Relaxed structures: P4/mcc NbTe4(100) on C2/c Pd5B2(201)

3 cells of NbTe4(100) on 3 of Pd5B2(201), with [01-1] along [1-1-2]; the film is strained by +0.7% and −2.5% in the plane and +0.2% along its normal. The learned potential PET-MAD placed the film on the substrate, for up to three pairs of terminations. DFT then relaxed up to 6 Å on each side of the interface, with the rest of the substrate held and the rest of the film rigid, and the same atoms of each slab alone.

The strained slab of P4/mcc NbTe4(100) alone (12 Nb and 48 Te atoms), relaxed in r2SCAN+rVV10:
60
Lattice="2.4813 8.9328 0 -14.8881 0 0 0 0 24" pbc="T T F"
Te -6.336 0.186 6.613
Te -12.627 0.816 6.611
Te -0.545 3.164 6.61
Te -6.837 3.794 6.614
Te -9.644 6.144 6.611
Te -1.047 6.769 6.613
Te -3.928 1.482 7.694
Te -9.246 2.497 7.695
Te -13.025 4.46 7.692
Te -3.456 5.472 7.695
Te -7.237 7.44 7.692
Te 2.332 8.45 7.693
Nb -14.03 1.988 8.802
Nb -6.587 1.989 8.806
Nb -8.243 4.971 8.803
Nb -0.795 4.963 8.805
Nb -9.897 7.948 8.805
Nb -2.45 7.943 8.803
Te -11.287 1.538 9.693
Te -1.887 2.441 9.691
Te -5.498 4.516 9.692
Te -10.986 5.421 9.691
Te 0.294 7.491 9.692
Te -5.195 8.397 9.691
Te -14.055 0.03 10.944
Te -4.908 0.97 10.946
Te -8.265 3.009 10.945
Te 0.883 3.947 10.945
Te -2.474 5.983 10.945
Te -8.217 6.927 10.945
Te -12.3 0.995 13.047
Te -0.872 2.975 13.045
Te -6.51 3.973 13.047
Te -9.97 5.953 13.045
Te -0.72 6.95 13.047
Te -4.181 8.931 13.045
Te -3.868 1.527 14.291
Te -9.296 2.444 14.293
Te -12.966 4.505 14.291
Te -3.506 5.422 14.293
Te -7.177 7.483 14.291
Te 2.284 8.399 14.293
Nb -14.027 1.987 15.16
Nb -6.581 1.985 15.166
Nb -8.237 4.964 15.16
Nb -0.791 4.963 15.166
Nb -9.89 7.941 15.166
Nb -2.447 7.942 15.16
Te -11.384 1.48 16.301
Te -1.784 2.494 16.296
Te -5.594 4.457 16.301
Te -10.882 5.471 16.296
Te 0.196 7.435 16.301
Te -5.092 8.449 16.296
Te -13.758 0.191 17.384
Te -5.196 0.797 17.385
Te -7.968 3.168 17.384
Te 0.594 3.775 17.385
Te -2.178 6.146 17.384
Te -8.505 6.753 17.385

The interface (36 B, 12 Nb, 90 Pd and 48 Te atoms), relaxed in r2SCAN+rVV10:
186
Lattice="2.4813 8.9328 0 -14.8881 0 0 0 0 36" pbc="T T F"
Pd -10.434 3.901 6.521
Pd -5.471 3.901 6.521
Pd -0.508 3.901 6.521
Pd -12.915 5.43 6.828
Pd -7.952 5.43 6.828
Pd -2.989 5.43 6.828
Pd -10.472 6.899 6.915
Pd -5.509 6.899 6.915
Pd -0.547 6.899 6.915
Pd -12.153 1.619 6.955
Pd -7.191 1.619 6.955
Pd -2.228 1.619 6.955
B -13.495 0.018 7.112
B -8.532 0.018 7.112
B -3.57 0.018 7.112
B -13.541 3.489 7.243
B -8.578 3.489 7.243
B -3.616 3.489 7.243
Pd -7.983 8.304 7.259
Pd -3.021 8.304 7.259
Pd 1.942 8.304 7.259
Pd -9.545 1.811 8.175
Pd -4.582 1.811 8.175
Pd 0.381 1.811 8.175
B -8.901 6.699 8.328
B -3.938 6.699 8.328
B 1.025 6.699 8.328
Pd -12.137 3.595 8.825
Pd -7.174 3.595 8.825
Pd -2.212 3.595 8.825
Pd -9.663 4.857 8.911
Pd -4.7 4.857 8.911
Pd 0.263 4.857 8.911
Pd -10.168 8.615 8.966
Pd -5.205 8.615 8.966
Pd -0.242 8.615 8.966
B -11.439 1.606 9.063
B -6.476 1.606 9.063
B -1.513 1.606 9.063
Pd -12.025 6.458 9.398
Pd -7.062 6.458 9.398
Pd -2.1 6.458 9.398
Pd -10.327 0.105 10.276
Pd -5.364 0.105 10.276
Pd -0.402 0.105 10.276
B -10.945 4.967 10.618
B -5.982 4.967 10.618
B -1.019 4.967 10.618
Pd -12.739 1.658 10.778
Pd -7.776 1.658 10.778
Pd -2.813 1.658 10.778
Pd -10.268 2.922 10.816
Pd -5.306 2.922 10.816
Pd -0.343 2.922 10.816
Pd -9.567 6.715 10.839
Pd -4.605 6.715 10.839
Pd 0.358 6.715 10.839
B -10.917 8.559 11.06
B -5.955 8.559 11.06
B -0.992 8.559 11.06
Pd -12.864 4.496 11.36
Pd -7.901 4.496 11.36
Pd -2.939 4.496 11.36
Pd -11.95 7.05 12.206
Pd -6.978 7.04 12.214
Pd -2.007 7.05 12.227
B -13.901 2.982 12.499
B -8.908 2.952 12.453
B -3.949 2.965 12.475
Pd -10.282 4.829 12.737
Pd -9.548 8.622 12.724
Pd 0.379 8.642 12.736
Pd -4.597 8.65 12.73
Pd -9.567 0.946 12.772
Pd -14.518 0.969 12.803
Pd -4.599 0.972 12.796
Pd -5.303 4.808 12.758
Pd -0.339 4.811 12.765
B -8.914 6.593 12.933
B -3.938 6.619 12.924
B 1.011 6.614 12.965
Pd -11.976 2.536 13.268
Pd -2.04 2.547 13.292
Pd -6.991 2.557 13.291
Pd -12.801 5.11 14.183
Pd -7.85 5.115 14.162
Pd -2.916 5.103 14.194
B -10.901 1.034 14.45
B -0.958 1.01 14.484
B -5.967 1.074 14.491
Pd -9.647 2.93 14.566
Pd -4.637 2.927 14.651
Pd 0.282 2.925 14.656
Pd -10.191 6.665 14.713
Pd -5.198 6.68 14.71
Pd -0.31 6.696 14.693
Pd 2.168 7.935 14.748
Pd -2.822 8.025 14.741
Pd -7.761 7.977 14.765
B -1.017 4.728 14.999
B -5.898 4.75 15.024
B -10.885 4.732 15.093
Pd -12.82 0.638 15.211
Pd -7.915 0.749 15.306
Pd -2.876 0.76 15.305
B -6.179 7.929 16.119
Pd -11.967 3.205 16.193
Pd -6.947 3.165 16.158
B -11.221 7.942 16.224
B -1.311 8.017 16.207
Pd -1.96 3.266 16.332
B -8.867 2.465 16.41
B -3.871 2.573 16.54
Pd -0.285 0.991 16.622
B -13.955 2.677 16.623
Pd -2.177 6.119 16.647
Pd -5.206 0.936 16.702
Pd -10.287 1.028 16.69
Pd -9.444 4.497 16.722
Pd 0.444 4.701 16.689
Pd -7.021 6.039 16.667
Pd -4.564 4.606 16.81
Pd -11.866 6.064 16.752
Pd 0.579 7.698 17.131
Pd -9.468 7.581 17.339
Pd -4.541 7.753 17.328
Te -12.749 1.259 18.149
Te -6.892 4.007 18.676
Te -6.97 7.758 18.736
Te -3.688 1.749 18.824
Te -12.824 4.771 18.838
Te -1.062 6.725 18.911
Te -4.275 5.348 19.812
Te 1.577 8.248 19.787
Te -6.199 0.31 19.891
Te -9.596 6.359 19.884
Te -10.099 2.256 19.976
Te -0.524 3.261 20.029
Nb -5.378 2.989 20.904
Nb -12.743 2.968 20.993
Nb -6.906 5.804 20.964
Nb 0.544 5.764 21.044
Nb -1.008 8.587 20.987
Nb -8.362 8.604 21.103
Te -13.558 0.347 21.677
Te -2.62 2.305 21.859
Te -8.018 3.316 21.874
Te -11.615 5.386 21.917
Te -2.2 6.209 21.928
Te -5.696 8.25 21.922
Te -5.179 0.924 23.024
Te -11.071 1.765 23.105
Te -5.26 4.775 23.103
Te 0.545 3.822 23.182
Te -8.511 6.777 23.185
Te 0.597 7.729 23.163
Te -12.732 0.809 25.288
Te -3.481 1.806 25.29
Te -6.942 3.786 25.288
Te -12.58 4.784 25.29
Te -1.152 6.764 25.288
Te -6.79 7.761 25.29
Te -6.268 0.277 26.536
Te -9.938 2.338 26.534
Te -0.478 3.255 26.536
Te -4.148 5.316 26.534
Te -9.576 6.232 26.536
Te 1.641 8.293 26.534
Nb -12.651 2.796 27.409
Nb -5.209 2.797 27.403
Nb -6.862 5.774 27.409
Nb 0.581 5.775 27.403
Nb -8.518 8.753 27.403
Nb -1.072 8.751 27.409
Te -13.644 0.327 28.539
Te -2.566 2.29 28.544
Te -7.854 3.304 28.539
Te -11.664 5.268 28.544
Te -2.064 6.282 28.539
Te -5.874 8.245 28.544
Te -4.94 1.002 29.627
Te -11.266 1.608 29.628
Te 0.85 3.979 29.627
Te -5.476 4.586 29.628
Te -8.248 6.957 29.627
Te 0.313 7.563 29.628

The interface (36 B, 12 Nb, 90 Pd and 48 Te atoms), relaxed in r2SCAN+rVV10:
186
Lattice="2.4813 8.9328 0 -14.8881 0 0 0 0 38.4" pbc="T T F"
Pd -14.252 1.421 7.466
Pd -9.289 1.421 7.466
Pd -4.326 1.421 7.466
Pd -10.331 3.898 8.205
Pd -5.368 3.898 8.205
Pd -0.405 3.898 8.205
Pd -12.831 5.337 8.497
Pd -7.868 5.337 8.497
Pd -2.905 5.337 8.497
Pd -10.346 6.84 8.527
Pd -5.383 6.84 8.527
Pd -0.42 6.84 8.527
B -10.805 8.913 8.563
B -5.842 8.913 8.563
B -0.879 8.913 8.563
Pd -11.872 1.601 8.719
Pd -6.91 1.601 8.719
Pd -1.947 1.601 8.719
B -13.383 3.303 8.707
B -8.42 3.303 8.707
B -3.458 3.303 8.707
Pd -7.807 8.251 9.03
Pd -2.844 8.251 9.03
Pd 2.119 8.251 9.03
B -8.833 6.657 9.972
B -3.871 6.657 9.972
B 1.092 6.657 9.972
Pd -14.345 1.929 10.108
Pd -9.382 1.929 10.108
Pd -4.419 1.929 10.108
Pd -12.08 3.604 10.518
Pd -7.117 3.604 10.518
Pd -2.154 3.604 10.518
Pd -9.609 4.856 10.625
Pd -4.646 4.856 10.625
Pd 0.317 4.856 10.625
Pd -10.149 8.575 10.578
Pd -5.186 8.575 10.578
Pd -0.223 8.575 10.578
B -11.356 1.618 10.825
B -6.393 1.618 10.825
B -1.43 1.618 10.825
Pd -11.999 6.439 11.109
Pd -7.036 6.439 11.109
Pd -2.073 6.439 11.109
Pd -10.344 0.064 11.997
Pd -5.381 0.064 11.997
Pd -0.419 0.064 11.997
B -10.93 4.949 12.301
B -5.967 4.949 12.301
B -1.005 4.949 12.301
Pd -12.747 1.623 12.461
Pd -7.784 1.623 12.461
Pd -2.822 1.623 12.461
Pd -9.563 6.723 12.55
Pd -4.601 6.723 12.55
Pd 0.362 6.723 12.55
Pd -10.284 2.917 12.551
Pd -5.321 2.917 12.551
Pd -0.358 2.917 12.551
B -10.89 8.521 12.697
B -5.927 8.521 12.697
B -0.964 8.521 12.697
Pd -12.866 4.487 13.049
Pd -7.903 4.487 13.049
Pd -2.94 4.487 13.049
Pd -11.97 7.026 13.908
Pd -6.997 7.013 13.884
Pd -2.032 6.994 13.866
B -13.849 2.925 14.148
B -8.861 2.911 14.118
B -3.885 2.897 14.105
Pd -9.597 0.926 14.447
Pd -4.627 0.925 14.438
Pd -9.602 8.637 14.433
Pd -14.548 0.922 14.46
Pd -0.308 4.828 14.51
Pd -10.258 4.852 14.466
Pd -5.269 4.87 14.486
Pd -4.668 8.619 14.466
Pd 0.308 8.622 14.491
B -8.931 6.625 14.675
B -3.951 6.618 14.697
B 1.003 6.617 14.715
Pd -11.969 2.543 15.002
Pd -6.971 2.584 14.999
Pd -2.017 2.557 15.022
Pd -7.823 5.149 15.946
B -5.971 1 16.037
Pd -12.799 5.123 15.964
Pd -2.879 5.126 15.972
B -10.899 1.024 16.12
B -0.995 0.999 16.067
Pd -9.574 2.905 16.22
Pd -4.558 2.902 16.241
Pd 0.351 2.838 16.321
Pd -2.831 7.922 16.327
Pd -10.279 6.699 16.442
Pd -7.819 7.945 16.382
Pd -0.337 6.708 16.51
Pd 2.094 7.959 16.475
B -5.852 4.677 16.604
Pd -5.297 6.686 16.589
B -10.825 4.703 16.7
B -0.911 4.718 16.663
Pd -12.77 0.615 17.009
Pd -7.827 0.698 17.029
Pd -2.677 0.692 17.27
Pd -6.878 3.176 17.824
B -6.362 8.066 17.842
Pd -11.787 3.203 17.883
Pd -1.856 3.266 17.95
B -11.379 7.943 17.901
B -1.478 8.047 17.878
Pd -5.177 0.986 18.131
B -8.779 2.412 18.06
B -3.741 2.478 18.115
B -13.712 2.548 18.166
Pd -10.164 0.915 18.332
Pd -9.339 4.438 18.392
Pd -4.441 4.529 18.384
Pd 0.619 4.615 18.365
Pd -2.153 6.183 18.538
Pd -0.018 0.843 18.59
Pd -11.814 6.054 18.617
Pd -7.2 6.487 18.721
Te -12.45 1.47 19.979
Te -9.587 6.623 20.026
Te -6.45 4.271 20.176
Te -0.789 3.563 20.342
Te -0.67 7.476 20.291
Te -6.425 0.586 20.387
Te -12.947 5.053 21.195
Te -3.324 5.995 21.208
Te -0.032 0.027 21.433
Te -9.191 2.968 21.417
Te -7.016 7.952 21.368
Te -3.837 2.004 21.514
Nb -14.006 2.639 22.391
Nb -8.137 5.467 22.362
Nb -0.716 5.52 22.435
Nb -9.698 8.269 22.361
Nb -6.526 2.511 22.486
Nb -2.307 8.412 22.476
Te -11.314 1.948 23.216
Te -10.857 5.894 23.225
Te -5.44 5.026 23.254
Te -1.788 2.986 23.413
Te 0.399 7.986 23.405
Te -5.05 8.889 23.416
Te -13.84 0.573 24.483
Te -8.134 7.369 24.541
Te -4.854 1.47 24.607
Te -8.177 3.565 24.581
Te 0.951 4.462 24.556
Te -2.359 6.494 24.593
Te -6.563 0.501 26.736
Te -12.201 1.499 26.737
Te -0.773 3.479 26.736
Te -6.411 4.476 26.737
Te -9.872 6.456 26.736
Te -0.621 7.454 26.737
Te -3.769 2.031 27.982
Te -9.197 2.947 27.984
Te -12.868 5.008 27.982
Te -3.407 5.925 27.984
Te -7.078 7.986 27.982
Te 2.382 8.902 27.984
Nb -13.928 2.49 28.851
Nb -6.483 2.489 28.857
Nb -8.139 5.467 28.851
Nb -0.693 5.466 28.857
Nb -9.791 8.444 28.857
Nb -2.349 8.445 28.851
Te -7.475 0.019 29.987
Te -11.285 1.983 29.991
Te -1.685 2.997 29.987
Te -5.495 4.96 29.991
Te -10.783 5.974 29.987
Te 0.294 7.938 29.991
Te -13.659 0.694 31.075
Te -5.098 1.3 31.076
Te -7.869 3.671 31.075
Te 0.692 4.278 31.076
Te -2.079 6.649 31.075
Te -8.406 7.256 31.076
